Relaxed structures: P63/mmc TaS2(0001) on Pnma NiSi(001)

11 cells of TaS2(0001) on 6 of NiSi(001), with [5-4-10] along [1-20]; the film is strained by +2.0% and −4.8% in the plane and +1.1% along its normal. The learned potential PET-MAD placed the film on the substrate, for up to three pairs of terminations. DFT then relaxed up to 6 Å on each side of the interface, with the rest of the substrate held and the rest of the film rigid, and the same atoms of each slab alone.

The interface (60 Ni, 44 S, 60 Si and 22 Ta atoms), relaxed in r2SCAN+rVV10:
186
Lattice="6.657 5.109 0 -6.657 10.218 0 0 0 38.4" pbc="T T F"
Si -0.831 6.045 7.324
Si 2.498 6.045 7.324
Si 5.826 6.045 7.324
Si -4.159 11.154 7.324
Si -0.831 11.154 7.324
Si 2.498 11.154 7.324
Ni 0.832 2.421 7.741
Ni -2.497 7.53 7.741
Ni 0.832 7.53 7.741
Ni 4.16 7.53 7.741
Ni -2.497 12.639 7.741
Ni 0.832 12.639 7.741
Ni -2.496 5.022 8.403
Ni 0.833 5.022 8.403
Ni 4.161 5.022 8.403
Ni -5.824 10.131 8.403
Ni -2.496 10.131 8.403
Ni 0.833 10.131 8.403
Si -0.832 3.463 8.878
Si 2.496 3.463 8.878
Si -4.161 8.572 8.878
Si -0.832 8.572 8.878
Si 2.496 8.572 8.878
Si -0.832 13.681 8.878
Si 0.832 1.612 9.896
Si -2.496 6.721 9.896
Si 0.832 6.721 9.896
Si 4.161 6.721 9.896
Si -2.496 11.83 9.896
Si 0.832 11.83 9.896
Ni -0.833 5.133 10.451
Ni 2.496 5.133 10.451
Ni 5.825 5.133 10.451
Ni -4.161 10.242 10.451
Ni -0.833 10.242 10.451
Ni 2.496 10.242 10.451
Ni -0.832 2.599 11.111
Ni 2.496 2.599 11.111
Ni -4.161 7.708 11.111
Ni -0.832 7.708 11.111
Ni 2.496 7.708 11.111
Ni -0.832 12.816 11.111
Si -2.496 4.193 11.708
Si 0.833 4.193 11.708
Si 4.161 4.193 11.708
Si -5.824 9.302 11.708
Si -2.496 9.302 11.708
Si 0.833 9.302 11.708
Si -0.832 6.023 12.623
Si 2.496 6.023 12.623
Si 5.825 6.023 12.623
Si -4.161 11.132 12.623
Si -0.832 11.132 12.623
Si 2.496 11.132 12.623
Ni 0.832 2.513 13.211
Ni -2.496 7.622 13.211
Ni 0.832 7.622 13.211
Ni 4.161 7.622 13.211
Ni -2.496 12.731 13.211
Ni 0.832 12.731 13.211
Ni -2.496 5.068 13.894
Ni 0.832 5.068 13.894
Ni 4.161 5.068 13.894
Ni -5.825 10.177 13.894
Ni -2.496 10.177 13.894
Ni 0.832 10.177 13.894
Si -0.832 3.469 14.482
Si 2.496 3.469 14.482
Si -4.161 8.578 14.482
Si -0.832 8.578 14.482
Si 2.496 8.578 14.482
Si -0.832 13.687 14.482
Si 0.804 1.641 15.363
Si -2.494 6.759 15.391
Si 0.852 6.758 15.432
Si 4.232 6.77 15.419
Si -2.565 11.829 15.396
Si 0.821 11.836 15.433
Ni 5.829 5.136 16.002
Ni -0.842 5.159 16.033
Ni 2.543 5.181 16.01
Ni -4.284 10.228 16.023
Ni -0.873 10.248 16.016
Ni 2.581 10.235 16.058
Ni 2.439 2.574 16.6
Ni -4.163 7.64 16.648
Ni -0.921 12.746 16.634
Ni -0.736 2.625 16.689
Ni -0.848 7.712 16.651
Ni 2.573 7.7 16.677
Si 4.142 4.102 17.176
Si 0.859 9.247 17.15
Si -2.585 9.293 17.226
Si 0.872 4.349 17.274
Si -5.931 9.19 17.282
Si -2.419 4.162 17.364
Si -4.458 11.007 18.244
Si -1.062 11.083 18.245
Si 2.661 6.039 18.316
Si -0.781 6.169 18.279
Si 2.599 11.063 18.353
Si -0.548 1.211 18.459
Ni 0.788 12.48 18.551
Ni 1.185 2.711 18.727
Ni -2.543 7.601 18.671
Ni -2.801 12.614 18.675
Ni 0.959 7.672 18.757
Ni 4.2 7.63 18.912
Ni 4.55 4.888 19.217
Ni 0.72 10.104 19.234
Ni -2.803 10.073 19.426
Ni 0.85 5.2 19.502
Ni -2.178 4.97 19.603
Ni -6.179 9.691 19.565
Si -4.327 8.34 19.828
Si -0.917 8.619 19.755
Si 2.529 8.901 19.843
Si -0.94 13.018 19.832
Si -0.542 3.354 19.945
Si 2.684 3.885 19.881
S 1.015 6.107 21.803
S -3.716 10.828 21.811
S -0.772 11.877 21.839
S -0.116 15.038 21.835
S -2.021 5.269 21.872
S 4.064 7.099 21.913
S -4.379 7.605 21.922
S -1.315 8.476 21.93
S 1.714 9.463 21.883
S 0.338 2.918 21.976
S 3.369 3.851 21.96
Ta 1.093 1.063 23.443
Ta 2.236 7.548 23.443
Ta -1.464 3.428 23.533
Ta 1.578 4.362 23.526
Ta 4.671 5.303 23.461
Ta -0.759 6.62 23.451
Ta -3.166 9.052 23.476
Ta -0.144 9.966 23.451
Ta 2.875 10.858 23.487
Ta -2.584 12.218 23.462
Ta 0.453 13.213 23.473
S 0.407 2.88 25.026
S 3.457 3.857 25
S 1.027 6.185 25.041
S -4.379 7.607 25.013
S -1.338 8.512 24.988
S 1.64 9.414 24.994
S -3.777 10.833 25.038
S -0.752 11.773 25.008
S -0.165 15.027 25.007
S -2 5.271 25.055
S 4.026 7.078 25.058
S -0.77 1.444 27.96
S 2.256 2.373 27.96
S -0.165 4.695 27.96
S 2.861 5.624 27.96
S -2.585 7.018 27.96
S 0.441 7.946 27.96
S 3.467 8.875 27.96
S -5.006 9.34 27.96
S -1.98 10.269 27.96
S 1.046 11.198 27.96
S -1.375 13.52 27.96
Ta 1.045 0.954 29.521
Ta -1.376 3.276 29.521
Ta 1.65 4.205 29.521
Ta 4.676 5.134 29.521
Ta -0.771 6.527 29.521
Ta 2.255 7.456 29.521
Ta -3.191 8.85 29.521
Ta -0.166 9.779 29.521
Ta 2.86 10.708 29.521
Ta -2.586 12.101 29.521
Ta 0.44 13.03 29.521
S -0.771 1.446 31.096
S 2.255 2.375 31.096
S -0.166 4.697 31.096
S 2.86 5.626 31.096
S -2.586 7.019 31.096
S 0.44 7.948 31.096
S 3.465 8.877 31.096
S -5.007 9.341 31.096
S -1.981 10.27 31.096
S 1.045 11.199 31.096
S -1.376 13.522 31.096

The strained slab of P63/mmc TaS2(0001) alone (44 S and 22 Ta atoms), relaxed in r2SCAN+rVV10:
66
Lattice="6.657 5.109 0 -6.657 10.218 0 0 0 22.4" pbc="T T F"
S 0.404 2.94 6.571
S 3.43 3.87 6.571
S -2.016 5.263 6.571
S 1.01 6.191 6.572
S 4.035 7.12 6.572
S -4.438 7.585 6.571
S -1.412 8.514 6.572
S 1.615 9.443 6.571
S -3.832 10.836 6.572
S -0.806 11.765 6.572
S -0.201 15.017 6.571
Ta 1.005 1.115 8.14
Ta -1.416 3.436 8.141
Ta 1.61 4.364 8.14
Ta 4.637 5.294 8.14
Ta -0.811 6.688 8.141
Ta 2.215 7.617 8.141
Ta -3.233 9.009 8.14
Ta -0.205 9.938 8.14
Ta 2.821 10.868 8.14
Ta -2.627 12.262 8.14
Ta 0.399 13.191 8.14
S 0.403 2.939 9.703
S 3.429 3.869 9.703
S -2.017 5.261 9.703
S 1.009 6.19 9.702
S 4.035 7.119 9.703
S -4.439 7.584 9.703
S -1.413 8.513 9.703
S 1.614 9.442 9.703
S -3.833 10.835 9.703
S -0.807 11.764 9.703
S -0.202 15.015 9.703
S -0.811 1.469 12.7
S 2.214 2.398 12.7
S -0.206 4.72 12.7
S 2.82 5.649 12.7
S -2.627 7.042 12.7
S 0.399 7.971 12.7
S 3.425 8.9 12.7
S -5.048 9.364 12.7
S -2.022 10.293 12.7
S 1.004 11.222 12.7
S -1.417 13.544 12.7
Ta 1.003 0.979 14.261
Ta -1.418 3.301 14.261
Ta 1.608 4.23 14.261
Ta 4.634 5.159 14.261
Ta -0.812 6.552 14.261
Ta 2.213 7.481 14.261
Ta -3.233 8.874 14.261
Ta -0.207 9.803 14.261
Ta 2.819 10.732 14.261
Ta -2.628 12.125 14.261
Ta 0.398 13.054 14.261
S -0.812 1.47 15.836
S 2.213 2.399 15.836
S -0.207 4.722 15.836
S 2.819 5.651 15.836
S -2.628 7.044 15.836
S 0.398 7.973 15.836
S 3.424 8.902 15.836
S -5.049 9.366 15.836
S -2.023 10.295 15.836
S 1.003 11.224 15.836
S -1.418 13.546 15.836
